Relaxed structures from a DFT study of a free-standing 1.1 nm thick (111) film of TiN (Fm-3m); 9 atomic layers, both faces Ti-terminated

They can include metastable forms, forms that only their symmetry keeps from distorting, and reference structures, such as a clean host or a free molecule. Many lattices were held, and may come from another functional.

A film (4 N and 5 Ti atoms), relaxed in PBEsol:
9
Lattice="2.9943 0 0 1.4972 2.5932 0 0 0 24.8" pbc="T T F"
Ti 1.497 0.864 7.684
N 2.994 1.729 8.726
Ti 0 0 9.977
N 1.497 0.864 11.207
Ti 2.994 1.729 12.4
N 0 0 13.593
Ti 1.497 0.864 14.823
N 2.994 1.729 16.074
Ti 0 0 17.116

A film (4 N and 5 Ti atoms), relaxed in r2SCAN:
9
Lattice="2.9943 0 0 1.4972 2.5932 0 0 0 24.8" pbc="T T F"
Ti 1.497 0.864 7.603
N 2.994 1.729 8.689
Ti 0 0 9.939
N 1.497 0.864 11.19
Ti 2.994 1.729 12.4
N 0 0 13.61
Ti 1.497 0.864 14.861
N 2.994 1.729 16.111
Ti 0 0 17.197

A film (4 N and 5 Ti atoms, net moment 1.9 μB), relaxed in r2SCAN:
9
Lattice="2.9943 0 0 1.4972 2.5932 0 0 0 24.8" pbc="T T F"
Ti 1.497 0.864 7.567
N 2.994 1.729 8.695
Ti 0 0 9.928
N 1.497 0.864 11.174
Ti 2.994 1.729 12.4
N 0 0 13.626
Ti 1.497 0.864 14.872
N 2.994 1.729 16.105
Ti 0 0 17.233
